Relaxed structures: Cmcm YGe3(001) on P4/mmm BaNb4O6(001)

2 cells of YGe3(001) on 5 of BaNb4O6(001), with [100] along [100]; the film is strained by +4.6% and −0.7% in the plane and −1.0% along its normal. The learned potential PET-MAD placed the film on the substrate, for up to three pairs of terminations. DFT then relaxed up to 6 Å on each side of the interface, with the rest of the substrate held and the rest of the film rigid, and the same atoms of each slab alone.

The interface (10 Ba, 36 Ge, 40 Nb, 60 O and 12 Y atoms), relaxed in r2SCAN+rVV10:
158
Lattice="4.1809 0 0 0 20.9043 0 0 0 40.32" pbc="T T F"
O 2.086 2.09 6.799
O 2.086 6.27 6.799
O 2.086 10.451 6.799
O 2.086 14.632 6.799
O 2.086 18.813 6.799
Ba 0.002 0.001 6.907
Ba 0.002 4.182 6.907
Ba 0.002 8.363 6.907
Ba 0.002 12.544 6.907
Ba 0.002 16.725 6.907
O 2.088 -0.001 8.745
O 4.18 2.092 8.745
O 2.088 4.18 8.745
O 4.18 6.273 8.745
O 2.088 8.361 8.745
O 4.18 10.454 8.745
O 2.088 12.542 8.745
O 4.18 14.635 8.745
O 2.088 16.723 8.745
O 4.18 18.816 8.745
Nb 2.091 2.091 8.839
Nb 2.091 6.272 8.839
Nb 2.091 10.453 8.839
Nb 2.091 14.634 8.839
Nb 2.091 18.814 8.839
Nb 2.092 0.003 10.878
Nb 4.179 2.088 10.877
Nb 2.092 4.183 10.878
O 4.18 4.178 10.853
Nb 4.179 6.269 10.877
Nb 2.092 8.364 10.878
O 4.18 8.359 10.853
Nb 4.179 10.45 10.877
Nb 2.092 12.545 10.878
O 4.18 12.54 10.853
Nb 4.179 14.631 10.877
Nb 2.092 16.726 10.878
O 4.18 16.721 10.853
Nb 4.179 18.812 10.877
O 4.18 20.902 10.853
Nb 2.09 2.09 12.893
Nb 2.09 6.271 12.893
Nb 2.09 10.452 12.893
Nb 2.09 14.633 12.893
Nb 2.09 18.814 12.893
O 2.09 0 12.984
O 0 2.09 12.984
O 2.09 4.181 12.984
O 0 6.271 12.984
O 2.09 8.362 12.984
O 0 10.452 12.984
O 2.09 12.543 12.984
O 0 14.633 12.984
O 2.09 16.724 12.984
O 0 18.814 12.984
Ba 0 0 14.971
O 2.09 2.09 14.971
Ba 0 4.181 14.971
O 2.09 6.271 14.971
Ba 0 8.362 14.971
O 2.09 10.452 14.971
Ba 0 12.543 14.971
O 2.09 14.633 14.971
Ba 0 16.724 14.971
O 2.09 18.814 14.971
O 0.008 2.098 16.944
O 0.021 18.785 16.939
O 2.107 20.898 16.91
Nb 2.099 2.094 17.035
O 2.079 4.179 16.962
O 4.16 6.275 16.987
O 2.056 8.357 16.99
O 4.153 10.439 16.96
O 2.07 12.541 16.958
O 0.001 14.63 16.986
O 2.099 16.712 16.984
Nb 2.115 18.795 17.043
Nb 2.07 6.266 17.067
Nb 2.06 10.448 17.062
Nb 2.091 14.627 17.063
Nb 2.131 0.007 19.011
Nb 0.037 18.812 19.039
O 0.039 20.893 19.007
Nb 0.008 2.076 19.077
Nb 2.083 4.166 19.076
O 4.172 4.171 19.064
Nb 4.141 6.249 19.096
O 4.122 8.347 19.133
Nb 2.034 8.351 19.095
Nb 4.131 10.449 19.06
O 4.154 12.538 19.09
Nb 2.066 12.557 19.072
Nb 4.172 14.642 19.122
O 0.033 16.722 19.072
Nb 2.128 16.695 19.115
O 2.128 0.015 21.057
O 0.052 2.056 21.128
Nb 2.148 2.055 21.129
Nb 2.037 6.107 21.149
O 4.044 10.279 21.143
Nb 1.953 10.525 21.144
O 2.034 12.54 21.149
O 0.126 18.683 21.128
Nb 2.239 18.922 21.07
O 2.086 4.121 21.176
O 4.127 6.38 21.211
O 1.988 8.307 21.221
Nb 2.17 14.626 21.202
O 0.064 14.715 21.19
O 2.05 16.778 21.203
Y 3.974 8.346 22.479
Y 0.493 17.378 23.079
Ge 2.556 19.648 23.631
Ge 2.442 1.392 23.817
Ge 1.575 10.204 23.766
Ge 3.368 12.894 23.777
Ge 2.54 15.264 23.904
Ge 2.132 5.917 24.035
Ge 0.321 2.365 25.009
Ge 0.121 4.849 25.105
Ge 1.444 8.103 25.107
Ge 1.349 12.633 25.375
Ge 0.423 15.058 25.401
Ge 2.713 18.078 25.496
Y 0.567 20.472 25.595
Y 3.467 10.468 25.739
Y 2.986 6.726 27.443
Ge 1.107 9.135 27.434
Y 0.734 17.185 27.518
Ge 2.755 19.686 27.492
Ge 0.729 2.047 27.571
Ge 2.791 12.597 27.634
Ge 0.792 4.547 27.664
Ge 2.937 15.022 27.714
Ge 2.897 1.935 29.229
Ge 0.806 12.388 29.229
Ge 2.899 4.412 29.385
Ge 0.81 7.63 29.433
Y 2.897 10.164 29.441
Ge 0.808 14.864 29.385
Ge 2.901 18.083 29.433
Y 0.806 20.617 29.441
Ge 0.813 4.501 31.292
Ge 2.903 14.953 31.292
Ge 0.808 9.162 31.376
Ge 2.899 19.614 31.376
Ge 0.813 2.019 31.48
Y 2.901 6.726 31.499
Ge 2.903 12.471 31.48
Y 0.81 17.178 31.499
Ge 2.909 4.169 32.966
Ge 0.819 14.621 32.966
Ge 2.901 1.774 33.142
Ge 0.811 12.226 33.142
Y 2.899 10.071 33.302
Y 0.809 20.523 33.302
Ge 0.81 7.922 33.499
Ge 2.9 18.374 33.499

The strained slab of Cmcm YGe3(001) alone (36 Ge and 12 Y atoms), relaxed in r2SCAN+rVV10:
48
Lattice="4.1809 0 0 0 20.9043 0 0 0 23.04" pbc="T T F"
Ge 0.792 8.87 6.537
Ge 2.87 19.323 6.537
Y 2.881 6.76 6.647
Y 0.778 17.212 6.647
Ge 0.778 4.573 6.802
Ge 2.846 15.025 6.802
Ge 0.795 2.171 6.899
Ge 2.896 12.624 6.898
Ge 2.886 1.794 8.474
Ge 2.855 4.277 8.468
Y 2.888 10.077 8.497
Ge 0.81 12.246 8.473
Ge 0.723 14.729 8.468
Y 0.789 20.529 8.497
Ge 0.795 7.577 8.635
Ge 2.878 18.029 8.635
Ge 0.791 9.186 10.534
Ge 2.878 19.638 10.534
Ge 0.783 1.921 10.557
Y 2.883 6.604 10.559
Ge 2.865 12.373 10.557
Y 0.791 17.056 10.559
Ge 0.797 4.369 10.693
Ge 2.898 14.821 10.693
Ge 2.878 1.839 12.265
Ge 0.787 12.291 12.265
Ge 2.88 4.316 12.422
Ge 0.79 14.768 12.422
Ge 0.791 7.534 12.469
Y 2.878 10.068 12.477
Ge 2.882 17.986 12.469
Y 0.788 20.52 12.477
Ge 0.794 4.404 14.328
Ge 2.884 14.857 14.328
Ge 0.789 9.066 14.412
Ge 2.88 19.518 14.412
Ge 0.794 1.923 14.516
Y 2.882 6.629 14.536
Ge 2.884 12.375 14.516
Y 0.791 17.081 14.536
Ge 2.89 4.072 16.003
Ge 0.8 14.524 16.003
Ge 2.882 1.677 16.179
Ge 0.792 12.129 16.179
Y 2.88 9.974 16.339
Y 0.79 20.427 16.339
Ge 0.791 7.825 16.536
Ge 2.881 18.277 16.536

The interface (10 Ba, 36 Ge, 40 Nb, 60 O and 12 Y atoms), relaxed in r2SCAN+rVV10:
158
Lattice="4.1809 0 0 0 20.9043 0 0 0 40.32" pbc="T T F"
O 2.089 0.001 6.507
O 0 2.088 6.51
O 2.089 4.181 6.507
O 0 6.269 6.51
O 2.089 8.362 6.507
O 0 10.45 6.51
O 2.089 12.543 6.507
O 0 14.631 6.51
O 2.089 16.724 6.507
O 0 18.811 6.51
Nb 2.097 2.096 6.629
Nb 2.097 6.277 6.629
Nb 2.097 10.458 6.629
Nb 2.097 14.639 6.629
Nb 2.097 18.82 6.629
Nb 0.002 2.088 8.563
Nb 2.094 4.172 8.564
Nb 0.002 6.269 8.563
Nb 2.094 8.353 8.564
Nb 0.002 10.45 8.563
Nb 2.094 12.534 8.564
Nb 0.002 14.631 8.563
Nb 2.094 16.715 8.564
Nb 0.002 18.812 8.563
Nb 2.094 20.895 8.564
O 0.003 4.178 8.669
O 0.003 8.359 8.669
O 0.003 12.54 8.669
O 0.003 16.721 8.669
O 0.003 20.902 8.669
O 2.091 -0.001 10.722
O 0 2.087 10.721
Nb 2.092 2.09 10.65
O 2.091 4.18 10.722
O 0 6.268 10.721
Nb 2.092 6.271 10.65
O 2.091 8.361 10.722
O 0 10.448 10.721
Nb 2.092 10.452 10.65
O 2.091 12.542 10.722
O 0 14.629 10.721
Nb 2.092 14.633 10.65
O 2.091 16.723 10.722
O 0 18.81 10.721
Nb 2.092 18.814 10.65
Ba 0 0 12.698
O 2.09 2.09 12.698
Ba 0 4.181 12.698
O 2.09 6.271 12.698
Ba 0 8.362 12.698
O 2.09 10.452 12.698
Ba 0 12.543 12.698
O 2.09 14.633 12.698
Ba 0 16.724 12.698
O 2.09 18.814 12.698
O 2.09 0 14.684
O 0 2.09 14.684
O 2.09 4.181 14.684
O 0 6.271 14.684
O 2.09 8.362 14.684
O 0 10.452 14.684
O 2.09 12.543 14.684
O 0 14.633 14.684
O 2.09 16.724 14.684
O 0 18.814 14.684
Nb 2.09 2.09 14.776
Nb 2.09 6.271 14.776
Nb 2.09 10.452 14.776
Nb 2.09 14.633 14.776
Nb 2.09 18.814 14.776
O 0.004 0.001 16.79
Nb 2.094 0.003 16.778
Nb 4.178 2.092 16.788
Nb 2.078 4.196 16.823
O 4.169 4.183 16.822
Nb 4.172 6.27 16.84
Nb 2.077 8.342 16.812
O 4.169 8.361 16.82
Nb 4.174 10.454 16.775
O 0.004 12.548 16.783
Nb 2.094 12.552 16.771
Nb 0.009 14.636 16.786
O 0.015 16.725 16.799
Nb 2.106 16.722 16.783
Nb 0.01 18.815 16.781
Nb 2.071 10.509 18.839
Nb 2.072 2.053 18.872
O 4.162 2.07 18.905
Nb 2.046 6.269 18.893
O 2.071 8.376 18.921
O 4.165 10.498 18.884
O 2.099 12.568 18.895
O 0.041 14.635 18.902
Nb 2.128 14.622 18.867
O 2.114 16.728 18.887
O 0.044 18.811 18.894
Nb 2.13 18.832 18.852
O 2.1 20.896 18.902
O 2.074 4.175 18.951
O 4.142 6.267 18.969
Ba 4.148 8.502 20.739
O 2.041 2.055 20.828
O 2.08 10.521 20.787
O 2.204 14.702 20.812
Ba 0.159 16.71 20.79
O 2.203 18.792 20.788
Ba 4.152 4.025 20.886
Ba 4.019 12.519 21.082
Ba 4.118 20.847 21.083
O 1.918 6.33 21.211
Y 1.81 6.546 23.393
Ge 1.491 19.119 23.795
Ge 3.808 8.707 23.879
Ge 3.699 2.009 23.994
Ge 1.694 12.398 24.005
Ge 1.39 14.824 24.134
Ge 3.832 4.46 24.236
Y 3.577 17.039 24.245
Ge 1.584 1.704 25.578
Ge 3.809 12.132 25.607
Y 1.659 9.914 25.748
Ge 1.762 4.184 25.784
Ge 3.411 14.575 25.828
Y 3.648 20.46 25.757
Ge 3.746 7.38 25.875
Ge 1.522 18.008 26.008
Ge 3.705 1.829 27.83
Y 1.611 6.529 27.839
Ge 3.708 9.057 27.781
Ge 1.496 12.244 27.829
Ge 1.567 19.614 27.849
Ge 3.659 4.278 27.928
Ge 1.645 14.696 27.913
Y 3.662 16.988 27.892
Ge 1.583 1.764 29.545
Ge 3.673 12.217 29.545
Ge 1.585 4.241 29.702
Ge 3.677 7.459 29.75
Ge 3.675 14.693 29.702
Ge 1.587 17.912 29.75
Y 1.583 9.993 29.758
Y 3.673 20.445 29.758
Ge 3.68 4.33 31.608
Ge 1.589 14.782 31.608
Ge 3.675 8.991 31.693
Ge 1.585 19.443 31.693
Ge 3.68 1.848 31.797
Y 1.587 6.555 31.816
Ge 1.589 12.3 31.797
Y 3.677 17.007 31.816
Ge 1.595 3.998 33.283
Ge 3.686 14.45 33.283
Ge 1.587 1.603 33.459
Ge 3.678 12.055 33.459
Y 1.585 9.9 33.619
Y 3.676 20.352 33.619
Ge 3.677 7.751 33.816
Ge 1.586 18.203 33.816
